Relaxed structures: Pnma MoO3(100) on R-3m TlSbTe2(01-12)

5 cells of MoO3(100) on 2 of TlSbTe2(01-12), with [02-1] along [01-1-1]; the film is strained by +4.0% and −2.9% in the plane and −0.5% along its normal. The learned potential PET-MAD placed the film on the substrate, for up to three pairs of terminations. DFT then relaxed up to 6 Å on each side of the interface, with the rest of the substrate held and the rest of the film rigid, and the same atoms of each slab alone.

The interface (30 Mo, 90 O, 14 Sb, 28 Te and 14 Tl atoms), relaxed in r2SCAN+rVV10:
176
Lattice="0 8.1693 0 -8.8971 0 0 0 0 60.48" pbc="T T F"
Te -8.894 6.132 6.822
Te -4.446 6.132 6.822
Tl -4.45 0.828 8.433
Tl -0.001 0.828 8.433
Sb -6.66 5.195 8.531
Sb -2.211 5.195 8.531
Te -6.674 7.42 10.368
Te -2.226 7.42 10.368
Te -8.894 3.737 10.453
Te -4.445 3.737 10.453
Tl -6.668 2.134 12.243
Tl -2.219 2.134 12.243
Sb -8.896 6.05 12.248
Sb -4.447 6.05 12.248
Te -6.673 4.973 14.021
Te -2.224 4.973 14.021
Te -4.449 0.465 14.161
Te 0 0.465 14.161
Tl -4.449 3.324 15.92
Tl 0 3.324 15.92
Sb -6.673 7.409 15.92
Sb -2.224 7.409 15.92
Te -4.449 6.184 17.678
Te 0 6.184 17.678
Te -6.673 1.676 17.818
Te -2.224 1.676 17.818
Sb -4.449 0.451 19.577
Sb 0 0.451 19.577
Tl -6.673 4.536 19.577
Tl -2.224 4.536 19.577
Te -6.673 7.395 21.335
Te -2.224 7.395 21.335
Te -4.449 2.887 21.476
Te 0 2.887 21.476
Sb -6.673 1.662 23.234
Sb -2.224 1.662 23.234
Tl -4.449 5.747 23.234
Tl 0 5.747 23.234
Te -4.449 0.437 24.993
Te 0 0.437 24.993
Te -6.673 4.098 25.133
Te -2.224 4.098 25.133
Sb -8.888 2.82 26.908
Sb -4.455 2.931 26.92
Tl -6.608 6.635 27.073
Tl -2.221 6.644 27.098
Te -6.681 1.452 28.424
Te -2.194 1.512 28.517
Te -4.449 5.186 28.947
Te -0.026 5.122 29.081
Sb -1.9 3.427 30.586
Sb -6.494 3.133 30.672
Tl -1.932 7.452 31.296
Tl -6.345 7.007 31.45
Te -4.518 1.45 31.74
Te -8.8 1.879 31.921
O -2.36 1.162 33.728
O -0.68 4.784 33.723
O -4.309 6.317 33.717
O -6.13 3.228 33.757
O -7.859 7.758 33.752
Mo -2.306 1.275 35.409
O -4.308 2.194 35.439
Mo -5.899 2.958 35.401
Mo -0.577 4.588 35.394
Mo -4.137 6.219 35.399
Mo -7.678 7.824 35.436
O -7.907 3.835 35.611
O -2.545 5.483 35.565
O -6.076 7.106 35.626
O -0.71 0.568 35.675
O -6.995 1.418 35.879
O -1.687 3.051 35.864
O -3.439 7.954 35.946
O -5.207 4.691 35.953
O -8.777 6.317 35.978
O -2.599 1.444 37.718
O -6.149 3.069 37.699
O -0.836 4.706 37.72
O -4.377 6.345 37.728
O -7.916 7.974 37.735
O -5.306 0.677 38.032
O -8.863 2.304 38.03
O -3.53 3.93 38.039
O -7.088 5.562 38.043
O -1.746 7.212 38.044
Mo -7.294 1.575 38.247
Mo -1.96 3.205 38.248
Mo -5.516 4.843 38.246
Mo -0.183 6.472 38.246
Mo -3.74 8.113 38.246
O -7.137 1.49 39.907
O -1.799 3.124 39.907
O -5.358 4.758 39.907
O -0.02 6.392 39.907
O -3.579 8.026 39.907
O -0.915 0.67 40.509
O -4.474 2.303 40.509
O -8.033 3.937 40.509
O -2.694 5.571 40.509
O -6.253 7.205 40.509
Mo -1.073 0.765 42.173
Mo -4.631 2.399 42.173
Mo -8.19 4.033 42.173
Mo -2.852 5.667 42.173
Mo -6.411 7.3 42.173
O -2.625 1.528 42.378
O -6.184 3.162 42.378
O -0.846 4.796 42.378
O -4.404 6.43 42.378
O -7.963 8.064 42.378
O -5.251 0.645 42.691
O -8.81 2.279 42.691
O -3.471 3.913 42.691
O -7.03 5.546 42.691
O -1.692 7.18 42.691
O -0.789 0.64 44.498
O -4.348 2.274 44.498
O -7.907 3.908 44.498
O -2.568 5.542 44.498
O -6.127 7.176 44.498
O -6.971 1.395 44.813
O -1.633 3.028 44.813
O -5.192 4.662 44.813
O -8.751 6.296 44.813
O -3.413 7.93 44.813
Mo -4.97 0.513 45.014
Mo -8.529 2.147 45.014
Mo -3.191 3.781 45.014
Mo -6.75 5.415 45.014
Mo -1.411 7.048 45.014
O -5.13 0.603 46.68
O -8.689 2.237 46.68
O -3.351 3.87 46.68
O -6.91 5.504 46.68
O -1.571 7.138 46.68
O -2.458 1.421 47.281
O -6.017 3.054 47.281
O -0.679 4.688 47.281
O -4.237 6.322 47.281
O -7.796 7.956 47.281
Mo -2.304 1.339 48.944
Mo -5.863 2.972 48.944
Mo -0.525 4.606 48.944
Mo -4.084 6.24 48.944
Mo -7.643 7.874 48.944
O -0.736 0.613 49.158
O -4.295 2.247 49.158
O -7.854 3.881 49.158
O -2.516 5.514 49.158
O -6.074 7.148 49.158
O -7.012 1.475 49.459
O -1.674 3.108 49.459
O -5.233 4.742 49.459
O -8.792 6.376 49.459
O -3.454 8.01 49.459
O -2.571 1.472 51.278
O -6.13 3.106 51.278
O -0.791 4.74 51.278
O -4.35 6.374 51.278
O -7.909 8.008 51.278
O -5.292 0.704 51.602
O -8.851 2.338 51.602
O -3.512 3.972 51.602
O -7.071 5.606 51.602
O -1.733 7.24 51.602
Mo -7.282 1.602 51.807
Mo -1.944 3.236 51.807
Mo -5.502 4.87 51.807
Mo -0.164 6.504 51.807
Mo -3.723 8.138 51.807
O -7.117 1.52 53.462
O -1.779 3.154 53.462
O -5.337 4.788 53.462
O -8.896 6.422 53.462
O -3.558 8.055 53.462

The strained slab of Pnma MoO3(100) alone (30 Mo and 90 O atoms), relaxed in r2SCAN+rVV10:
120
Lattice="0 8.1693 0 -8.8971 0 0 0 0 33.6" pbc="T T F"
O -2.533 1.382 7.007
O -6.094 3.016 7.008
O -0.755 4.65 7.007
O -4.313 6.283 7.008
O -7.873 7.918 7.008
Mo -2.373 1.298 8.664
Mo -5.931 2.932 8.664
Mo -0.593 4.566 8.663
Mo -4.152 6.2 8.664
Mo -7.71 7.833 8.664
O -0.798 0.574 8.867
O -4.358 2.207 8.87
O -7.915 3.844 8.869
O -2.579 5.473 8.868
O -6.137 7.108 8.87
O -7.075 1.432 9.182
O -1.738 3.068 9.182
O -5.297 4.701 9.182
O -8.853 6.333 9.182
O -3.517 7.969 9.182
O -2.65 1.446 10.995
O -6.21 3.079 10.995
O -0.871 4.713 10.995
O -4.43 6.347 10.995
O -7.989 7.981 10.995
O -5.37 0.681 11.299
O -0.032 2.314 11.3
O -3.591 3.949 11.3
O -7.15 5.582 11.299
O -1.811 7.217 11.3
Mo -7.362 1.583 11.511
Mo -2.024 3.217 11.511
Mo -5.583 4.851 11.511
Mo -0.244 6.485 11.511
Mo -3.803 8.119 11.511
O -7.2 1.505 13.172
O -1.862 3.139 13.172
O -5.42 4.773 13.172
O -0.082 6.407 13.172
O -3.641 8.041 13.172
O -0.977 0.684 13.773
O -4.536 2.318 13.773
O -8.095 3.952 13.773
O -2.757 5.586 13.773
O -6.316 7.22 13.773
Mo -1.135 0.78 15.438
Mo -4.694 2.414 15.438
Mo -8.253 4.048 15.438
Mo -2.914 5.681 15.438
Mo -6.473 7.315 15.438
O -2.688 1.543 15.643
O -6.246 3.177 15.643
O -0.908 4.811 15.643
O -4.467 6.445 15.643
O -8.026 8.079 15.643
O -5.313 0.66 15.956
O -8.872 2.294 15.956
O -3.534 3.928 15.956
O -7.093 5.561 15.956
O -1.754 7.195 15.956
O -0.851 0.655 17.763
O -4.41 2.289 17.763
O -7.969 3.923 17.763
O -2.631 5.557 17.763
O -6.19 7.191 17.763
O -7.034 1.409 18.077
O -1.696 3.043 18.077
O -5.254 4.677 18.077
O -8.813 6.311 18.077
O -3.475 7.945 18.077
Mo -5.033 0.528 18.279
Mo -8.592 2.162 18.279
Mo -3.253 3.796 18.279
Mo -6.812 5.429 18.279
Mo -1.474 7.063 18.279
O -5.193 0.618 19.944
O -8.752 2.251 19.944
O -3.413 3.885 19.944
O -6.972 5.519 19.944
O -1.634 7.153 19.944
O -2.521 1.435 20.545
O -6.079 3.069 20.545
O -0.741 4.703 20.545
O -4.3 6.337 20.545
O -7.859 7.971 20.545
Mo -2.367 1.353 22.209
Mo -5.926 2.987 22.209
Mo -0.588 4.621 22.209
Mo -4.146 6.255 22.209
Mo -7.705 7.889 22.209
O -0.799 0.627 22.423
O -4.358 2.261 22.423
O -7.916 3.895 22.423
O -2.578 5.529 22.423
O -6.137 7.163 22.423
O -7.075 1.489 22.724
O -1.737 3.123 22.724
O -5.295 4.757 22.724
O -8.854 6.391 22.724
O -3.516 8.025 22.724
O -2.633 1.487 24.542
O -6.192 3.121 24.542
O -0.854 4.755 24.542
O -4.413 6.388 24.542
O -7.972 8.022 24.542
O -5.354 0.719 24.867
O -0.016 2.353 24.867
O -3.575 3.987 24.867
O -7.134 5.621 24.867
O -1.795 7.255 24.867
Mo -7.344 1.617 25.071
Mo -2.006 3.251 25.071
Mo -5.565 4.885 25.071
Mo -0.227 6.519 25.071
Mo -3.785 8.152 25.071
O -7.179 1.535 26.726
O -1.841 3.169 26.726
O -5.4 4.803 26.726
O -0.062 6.436 26.726
O -3.62 8.07 26.726
